Relaxed structures from a DFT study of B on Si's site at the 90° Shockley partial in Si (Fd-3m)

They can include metastable forms and reference structures, such as a clean host or a free molecule. Learned potentials proposed many of the starting structures, and made any amorphous part.

The defect in the dipole's cell (BSi575, charge -1), relaxed in r2SCAN:
576
Lattice="18.8602 -18.9094 0.0129 21.0645 18.9094 -0.0214 0 0 15.3992" pbc="T T T"
Si 19.637 -16.15 0.019
Si 21.826 -15.347 0.019
Si 15.068 -13.003 0.015
Si 21.739 -12.987 0.014
Si 17.288 -12.205 0.016
Si 23.925 -12.154 0.013
Si 10.548 -9.87 0.015
Si 17.262 -9.839 0.013
Si 23.908 -9.809 0.009
Si 19.487 -9.052 0.012
Si 19.522 -6.691 0.012
Si 26.153 -6.671 0.001
Si 8.258 -5.886 0.01
Si 15.071 -5.897 0.005
Si 21.75 -5.9 0.009
Si 28.367 -5.879 0.024
Si 15.171 -3.53 0.004
Si 21.859 -3.541 0.009
Si 28.469 -3.521 0.037
Si 3.675 -2.759 0.02
Si 17.446 -2.756 0.005
Si 24.094 -2.751 0.002
Si 17.743 -0.405 0.013
Si 1.07 0.395 0.031
Si 19.983 0.398 -0.006
Si 20.263 2.748 0.006
Si 34.013 2.694 0.014
Si 7.338 2.791 0.002
Si 13.745 2.896 0.017
Si 22.514 3.542 0.005
Si 36.217 3.542 0.005
Si 15.954 3.607 0.007
Si 29.361 5.818 0.023
Si 16.015 5.944 0.01
Si 22.619 5.901 0.004
Si 31.606 6.638 -0.002
Si 18.226 6.712 0.003
Si 24.864 6.675 0.006
Si 24.892 9.042 0.003
Si 11.643 9.065 -0.008
Si 18.246 9.059 0.006
Si 13.848 9.831 0.026
Si 20.455 9.85 -0.001
Si 27.129 9.823 0.015
Si 20.418 12.206 -0.003
Si 27.102 12.2 0.002
Si 16.016 12.949 -0.007
Si 22.627 12.994 -0.005
Si 22.531 15.353 -0.007
Si 18.094 16.132 -0.006
Si 3.339 -0.399 0.081
Si 7.627 0.428 0.072
Si 29.343 3.422 0.055
Si 13.823 12.163 0.06
Si 30.651 -2.612 0.214
Si 13.351 0.613 0.263
B 31.144 -0.637 0.663
Si 11.135 0.617 1.254
Si 33.104 -0.613 1.552
Si 11.72 -3.425 1.806
Si 10.578 2.869 1.76
Si 16.318 -16.151 1.942
Si 18.518 -15.348 1.944
Si 18.42 -12.991 1.938
Si 25.023 -12.957 1.923
Si 13.893 -12.258 1.937
Si 20.628 -12.198 1.937
Si 13.893 -9.866 1.93
Si 20.599 -9.841 1.933
Si 27.188 -9.815 1.906
Si 16.132 -9.064 1.939
Si 29.404 -9.088 1.925
Si 9.431 -9.046 1.942
Si 22.808 -9.039 1.934
Si 29.401 -6.769 1.928
Si 16.169 -6.687 1.941
Si 22.842 -6.689 1.931
Si 9.435 -6.64 1.93
Si 18.416 -5.907 1.938
Si 25.057 -5.903 1.925
Si 11.687 -5.825 1.869
Si 25.156 -3.553 1.925
Si 4.83 -3.537 1.949
Si 18.523 -3.542 1.941
Si 33.721 -2.858 1.92
Si 20.776 -2.75 1.931
Si 27.371 -2.779 1.947
Si 14.059 -2.701 1.908
Si 21.054 -0.399 1.913
Si 27.686 -0.43 1.862
Si 23.327 0.389 1.862
Si 37.693 0.397 1.918
Si 23.626 2.739 1.918
Si 4.073 2.761 1.934
Si 16.969 2.758 1.937
Si 32.724 3.384 1.921
Si 19.196 3.547 1.934
Si 25.92 3.486 1.914
Si 6.224 3.609 1.905
Si 12.712 3.732 1.922
Si 32.719 5.795 1.917
Si 19.297 5.902 1.93
Si 25.99 5.863 1.92
Si 12.734 6.04 1.932
Si 14.949 6.743 1.936
Si 21.523 6.697 1.928
Si 8.341 6.771 1.862
Si 28.267 9.021 1.939
Si 14.951 9.071 1.947
Si 21.554 9.057 1.927
Si 23.78 9.844 1.926
Si 17.151 9.852 1.931
Si 17.112 12.195 1.929
Si 23.753 12.209 1.924
Si 19.305 12.99 1.924
Si 25.977 13.005 1.927
Si 19.204 15.34 1.916
Si 21.39 16.142 1.917
Si 21.068 18.501 1.928
Si 31.587 -5.994 2.012
Si 7.055 -2.707 1.957
Si 14.532 -0.372 2.01
Si 4.472 0.413 2.001
Si 16.751 0.402 1.962
Si 30.4 2.58 2.012
Si 28.253 6.62 1.96
Si 31.56 -3.672 2.071
Si 6.787 -0.34 2.107
Si 29.972 0.215 2.108
Si 11.234 -0.341 3.463
Si 34.156 0.298 3.589
Si 26.557 0.365 3.745
Si 9.467 3.686 3.695
Si 26.09 -9.066 3.839
Si 12.775 -9.035 3.846
Si 26.098 -6.738 3.85
Si 12.793 -6.634 3.825
Si 24.089 -2.755 3.844
Si 10.659 -2.649 3.754
Si 24.33 -0.402 3.81
Si 36.505 -0.418 3.761
Si 1.094 0.402 3.846
Si 33.97 2.676 3.814
Si 13.685 2.785 3.828
Si 22.529 3.538 3.845
Si 36.193 3.517 3.833
Si 22.631 5.902 3.848
Si 9.449 6.011 3.764
Si 24.879 6.679 3.844
Si 24.91 9.056 3.846
Si 20.409 12.195 3.849
Si 27.145 12.248 3.848
Si 22.617 12.984 3.847
Si 22.514 15.341 3.841
Si 18.094 16.152 3.833
Si 19.643 -16.147 3.869
Si 21.828 -15.343 3.87
Si 15.057 -13.022 3.856
Si 21.733 -12.992 3.862
Si 17.281 -12.22 3.86
Si 23.925 -12.193 3.858
Si 10.546 -9.878 3.863
Si 17.262 -9.853 3.858
Si 23.892 -9.849 3.855
Si 19.488 -9.061 3.858
Si 19.526 -6.7 3.856
Si 28.312 -6.034 3.853
Si 15.055 -5.871 3.864
Si 21.751 -5.902 3.855
Si 8.321 -5.806 3.864
Si 28.34 -3.727 3.857
Si 34.798 -3.591 3.865
Si 15.13 -3.493 3.87
Si 21.861 -3.546 3.85
Si 8.309 -3.39 3.854
Si 3.651 -2.769 3.865
Si 17.425 -2.742 3.867
Si 3.328 -0.407 3.871
Si 17.73 -0.392 3.922
Si 13.431 0.427 3.901
Si 20.004 0.396 3.873
Si 20.276 2.749 3.855
Si 26.997 2.692 3.87
Si 7.293 2.894 3.857
Si 15.903 3.556 3.858
Si 29.363 5.79 3.905
Si 15.992 5.909 3.86
Si 31.607 6.625 3.851
Si 18.208 6.69 3.853
Si 11.641 6.779 3.852
Si 18.235 9.041 3.851
Si 11.637 9.099 3.858
Si 13.853 9.829 3.877
Si 20.444 9.839 3.853
Si 27.151 9.854 3.856
Si 13.833 12.154 3.905
Si 16.01 12.973 3.857
Si 30.48 -2.879 4.024
Si 29.339 3.38 3.958
Si 7.699 0.603 4.124
Si 29.95 -0.61 4.431
Si 9.905 0.608 5.124
Si 27.744 -0.608 5.491
Si 10.444 2.853 5.628
Si 11.71 -3.435 5.739
Si 33.408 -0.422 5.688
Si 37.661 0.387 5.684
Si 8.355 6.75 5.715
Si 21.077 18.509 5.734
Si 16.289 -16.161 5.782
Si 18.498 -15.361 5.791
Si 18.409 -13.001 5.789
Si 25.022 -12.943 5.796
Si 13.936 -12.214 5.782
Si 20.618 -12.209 5.788
Si 20.588 -9.852 5.786
Si 13.914 -9.836 5.77
Si 27.195 -9.826 5.76
Si 9.43 -9.053 5.789
Si 16.15 -9.05 5.781
Si 22.797 -9.057 5.78
Si 29.4 -9.06 5.795
Si 9.433 -6.65 5.786
Si 16.183 -6.682 5.778
Si 22.824 -6.709 5.781
Si 29.398 -6.738 5.803
Si 31.603 -5.996 5.848
Si 18.429 -5.905 5.78
Si 25.035 -5.936 5.775
Si 11.681 -5.834 5.763
Si 4.815 -3.554 5.781
Si 25.106 -3.599 5.775
Si 18.54 -3.546 5.779
Si 27.318 -2.885 5.762
Si 33.7 -2.786 5.782
Si 7.024 -2.71 5.771
Si 14.019 -2.695 5.818
Si 20.792 -2.75 5.778
Si 21.085 -0.401 5.786
Si 4.312 0.406 5.823
Si 16.593 0.409 5.846
Si 23.332 0.399 5.763
Si 23.611 2.75 5.778
Si 4.076 2.772 5.783
Si 16.956 2.753 5.786
Si 19.192 3.54 5.777
Si 25.886 3.518 5.777
Si 32.853 3.492 5.776
Si 6.233 3.63 5.801
Si 12.657 3.587 5.754
Si 12.702 5.933 5.763
Si 19.296 5.899 5.777
Si 25.978 5.885 5.778
Si 32.781 5.868 5.771
Si 28.238 6.645 5.803
Si 14.914 6.703 5.785
Si 21.525 6.688 5.774
Si 14.932 9.044 5.799
Si 21.554 9.048 5.774
Si 28.261 9.035 5.784
Si 17.14 9.824 5.775
Si 23.781 9.832 5.773
Si 17.111 12.167 5.767
Si 23.748 12.197 5.769
Si 19.298 12.992 5.77
Si 25.97 12.989 5.771
Si 19.203 15.35 5.762
Si 21.394 16.147 5.764
Si 31.578 -3.676 5.906
Si 6.522 -0.375 5.884
Si 14.269 -0.333 5.947
Si 30.631 2.66 5.886
Si 31.216 0.349 6.152
Si 9.811 -0.373 7.311
Si 26.819 0.322 7.528
Si 10.407 -2.682 7.596
Si 24.483 -0.411 7.635
Si 34.508 0.37 7.586
Si 9.463 3.677 7.588
Si 9.441 6.001 7.642
Si 19.633 -16.151 7.717
Si 21.822 -15.35 7.719
Si 15.069 -13 7.713
Si 21.735 -12.992 7.713
Si 17.29 -12.204 7.716
Si 23.92 -12.161 7.712
Si 10.549 -9.872 7.715
Si 17.263 -9.838 7.712
Si 23.899 -9.818 7.708
Si 12.785 -9.056 7.697
Si 19.488 -9.051 7.711
Si 26.107 -9.035 7.686
Si 12.815 -6.67 7.675
Si 19.524 -6.69 7.711
Si 26.13 -6.695 7.701
Si 8.258 -5.887 7.71
Si 15.072 -5.897 7.705
Si 21.753 -5.899 7.708
Si 28.342 -5.927 7.724
Si 28.387 -3.582 7.732
Si 34.8 -3.628 7.683
Si 8.183 -3.512 7.699
Si 15.172 -3.53 7.704
Si 21.864 -3.54 7.707
Si 3.674 -2.758 7.719
Si 17.448 -2.755 7.704
Si 24.102 -2.751 7.699
Si 17.748 -0.405 7.71
Si 36.716 -0.409 7.66
Si 1.061 0.393 7.725
Si 19.99 0.397 7.69
Si 20.266 2.748 7.705
Si 27.035 2.686 7.667
Si 34.01 2.703 7.71
Si 7.338 2.791 7.702
Si 13.744 2.897 7.716
Si 22.518 3.54 7.704
Si 36.219 3.544 7.702
Si 15.953 3.611 7.707
Si 29.365 5.817 7.723
Si 16.013 5.948 7.711
Si 22.621 5.899 7.703
Si 31.611 6.635 7.697
Si 11.645 6.744 7.684
Si 18.225 6.714 7.702
Si 24.867 6.672 7.705
Si 24.894 9.04 7.703
Si 11.642 9.067 7.693
Si 18.244 9.061 7.704
Si 13.848 9.832 7.729
Si 27.132 9.816 7.714
Si 20.453 9.851 7.698
Si 20.415 12.208 7.695
Si 27.103 12.195 7.701
Si 16.017 12.946 7.689
Si 22.626 12.995 7.694
Si 22.529 15.355 7.691
Si 18.098 16.136 7.689
Si 3.333 -0.399 7.778
Si 7.626 0.428 7.772
Si 29.341 3.419 7.751
Si 13.823 12.164 7.764
Si 30.6 -2.855 7.868
Si 13.35 0.614 7.963
Si 31.128 -0.609 8.358
Si 11.135 0.618 8.954
Si 33.333 -0.603 9.35
Si 11.72 -3.426 9.505
Si 10.578 2.869 9.46
Si 16.315 -16.148 9.643
Si 18.517 -15.348 9.644
Si 18.42 -12.99 9.639
Si 25.023 -12.958 9.623
Si 13.895 -12.259 9.638
Si 20.627 -12.198 9.637
Si 13.893 -9.866 9.63
Si 20.599 -9.841 9.633
Si 27.188 -9.815 9.608
Si 16.133 -9.064 9.639
Si 29.405 -9.088 9.628
Si 9.431 -9.048 9.643
Si 22.807 -9.04 9.635
Si 29.401 -6.768 9.638
Si 16.169 -6.687 9.641
Si 22.84 -6.689 9.633
Si 9.435 -6.642 9.63
Si 18.417 -5.907 9.637
Si 25.055 -5.905 9.628
Si 11.687 -5.827 9.569
Si 25.151 -3.553 9.63
Si 4.829 -3.537 9.648
Si 18.525 -3.542 9.64
Si 33.744 -2.892 9.629
Si 20.779 -2.751 9.63
Si 14.059 -2.701 9.607
Si 21.058 -0.399 9.609
Si 27.64 -0.427 9.593
Si 23.334 0.387 9.557
Si 37.69 0.4 9.62
Si 23.629 2.737 9.618
Si 4.071 2.761 9.633
Si 16.969 2.758 9.635
Si 32.731 3.38 9.632
Si 19.197 3.547 9.631
Si 25.924 3.483 9.616
Si 6.223 3.608 9.605
Si 12.712 3.733 9.622
Si 32.72 5.795 9.621
Si 19.298 5.903 9.628
Si 25.992 5.86 9.62
Si 12.734 6.041 9.632
Si 14.948 6.748 9.638
Si 21.523 6.696 9.626
Si 8.341 6.771 9.563
Si 28.269 9.015 9.641
Si 21.554 9.057 9.626
Si 23.78 9.844 9.625
Si 17.151 9.852 9.63
Si 17.112 12.194 9.628
Si 23.752 12.209 9.623
Si 19.304 12.991 9.623
Si 25.977 13.005 9.625
Si 19.204 15.342 9.616
Si 21.39 16.144 9.616
Si 21.066 18.502 9.628
Si 31.593 -5.999 9.729
Si 27.369 -2.783 9.664
Si 7.053 -2.707 9.656
Si 14.533 -0.372 9.708
Si 4.467 0.412 9.7
Si 16.752 0.402 9.658
Si 30.388 2.636 9.743
Si 28.257 6.611 9.667
Si 14.949 9.078 9.654
Si 31.569 -3.674 9.811
Si 6.784 -0.34 9.806
Si 29.84 0.327 10.069
Si 11.234 -0.341 11.162
Si 34.212 0.328 11.389
Si 9.467 3.686 11.395
Si 26.091 -9.064 11.541
Si 12.774 -9.037 11.547
Si 12.792 -6.635 11.525
Si 10.659 -2.649 11.453
Si 24.303 -0.404 11.521
Si 36.536 -0.417 11.49
Si 1.089 0.402 11.55
Si 26.52 0.368 11.472
Si 33.975 2.695 11.534
Si 13.686 2.784 11.527
Si 22.529 3.538 11.543
Si 36.2 3.525 11.538
Si 22.63 5.902 11.546
Si 9.45 6.012 11.465
Si 24.879 6.678 11.543
Si 24.91 9.056 11.545
Si 20.409 12.196 11.549
Si 27.145 12.248 11.546
Si 22.617 12.985 11.546
Si 22.513 15.342 11.542
Si 18.101 16.149 11.539
Si 19.642 -16.147 11.569
Si 21.828 -15.343 11.57
Si 15.059 -13.018 11.56
Si 21.733 -12.992 11.562
Si 17.283 -12.217 11.562
Si 23.925 -12.192 11.558
Si 10.546 -9.88 11.564
Si 17.262 -9.851 11.559
Si 23.893 -9.848 11.556
Si 19.488 -9.061 11.559
Si 19.525 -6.7 11.557
Si 26.099 -6.736 11.553
Si 28.313 -6.029 11.561
Si 15.055 -5.871 11.563
Si 21.75 -5.903 11.557
Si 8.321 -5.806 11.563
Si 28.341 -3.721 11.576
Si 34.81 -3.607 11.582
Si 15.13 -3.493 11.569
Si 21.858 -3.548 11.553
Si 8.308 -3.39 11.553
Si 3.65 -2.768 11.564
Si 24.087 -2.758 11.552
Si 17.425 -2.742 11.565
Si 3.324 -0.407 11.572
Si 17.729 -0.392 11.619
Si 13.433 0.426 11.6
Si 20.003 0.396 11.568
Si 20.276 2.749 11.553
Si 26.995 2.692 11.578
Si 7.293 2.894 11.556
Si 15.903 3.556 11.556
Si 29.36 5.791 11.626
Si 15.992 5.908 11.559
Si 31.606 6.623 11.557
Si 18.208 6.69 11.552
Si 11.642 6.78 11.553
Si 18.235 9.041 11.551
Si 11.638 9.101 11.562
Si 13.852 9.837 11.587
Si 20.444 9.839 11.551
Si 27.151 9.854 11.554
Si 13.831 12.165 11.63
Si 16.015 12.962 11.563
Si 29.342 3.382 11.713
Si 30.472 -2.855 11.757
Si 7.699 0.603 11.822
Si 29.942 -0.602 12.314
Si 9.905 0.608 12.823
Si 27.696 -0.61 13.222
Si 10.444 2.852 13.327
Si 11.71 -3.435 13.438
Si 33.376 -0.435 13.432
Si 37.667 0.388 13.415
Si 8.357 6.755 13.415
Si 21.081 18.509 13.446
Si 16.292 -16.159 13.488
Si 18.501 -15.36 13.492
Si 18.41 -13.001 13.49
Si 25.023 -12.941 13.496
Si 13.929 -12.22 13.484
Si 20.619 -12.208 13.489
Si 20.589 -9.852 13.487
Si 13.911 -9.841 13.471
Si 27.198 -9.82 13.462
Si 9.429 -9.051 13.489
Si 16.147 -9.053 13.481
Si 22.797 -9.057 13.481
Si 29.402 -9.052 13.497
Si 16.181 -6.684 13.478
Si 22.823 -6.711 13.483
Si 29.404 -6.729 13.51
Si 9.433 -6.649 13.485
Si 18.426 -5.906 13.481
Si 25.034 -5.937 13.479
Si 11.681 -5.833 13.463
Si 4.815 -3.554 13.48
Si 25.104 -3.603 13.483
Si 18.536 -3.547 13.479
Si 27.315 -2.89 13.487
Si 20.787 -2.751 13.479
Si 33.703 -2.789 13.487
Si 7.024 -2.71 13.47
Si 14.02 -2.695 13.517
Si 21.07 -0.401 13.488
Si 4.312 0.407 13.522
Si 16.594 0.408 13.544
Si 23.31 0.401 13.47
Si 4.077 2.773 13.483
Si 16.956 2.751 13.484
Si 23.606 2.751 13.479
Si 19.192 3.54 13.475
Si 25.881 3.52 13.483
Si 32.837 3.475 13.494
Si 6.234 3.632 13.5
Si 12.658 3.586 13.454
Si 12.702 5.931 13.462
Si 19.296 5.899 13.476
Si 25.975 5.887 13.479
Si 32.772 5.855 13.476
Si 14.915 6.699 13.484
Si 21.525 6.687 13.472
Si 28.232 6.656 13.511
Si 14.934 9.039 13.5
Si 21.554 9.048 13.473
Si 28.258 9.042 13.486
Si 17.142 9.821 13.477
Si 23.78 9.832 13.472
Si 17.114 12.164 13.475
Si 23.748 12.197 13.468
Si 19.3 12.99 13.472
Si 25.97 12.99 13.47
Si 19.206 15.347 13.468
Si 21.395 16.146 13.468
Si 31.596 -5.953 13.567
Si 6.522 -0.374 13.583
Si 14.269 -0.333 13.646
Si 30.638 2.578 13.638
Si 31.561 -3.62 13.667
Si 31.206 0.245 14.13
Si 9.812 -0.373 15.009
Si 26.785 0.323 15.241
Si 10.407 -2.682 15.296
Si 24.462 -0.409 15.339
Si 34.474 0.354 15.321
Si 9.463 3.677 15.287
Si 9.441 6 15.341
Si 12.783 -9.056 15.397
Si 26.117 -9.017 15.386
Si 12.815 -6.67 15.374
Si 34.795 -3.626 15.393
Si 8.183 -3.511 15.398
Si 36.691 -0.416 15.378
Si 27.033 2.686 15.369
Si 11.645 6.743 15.383
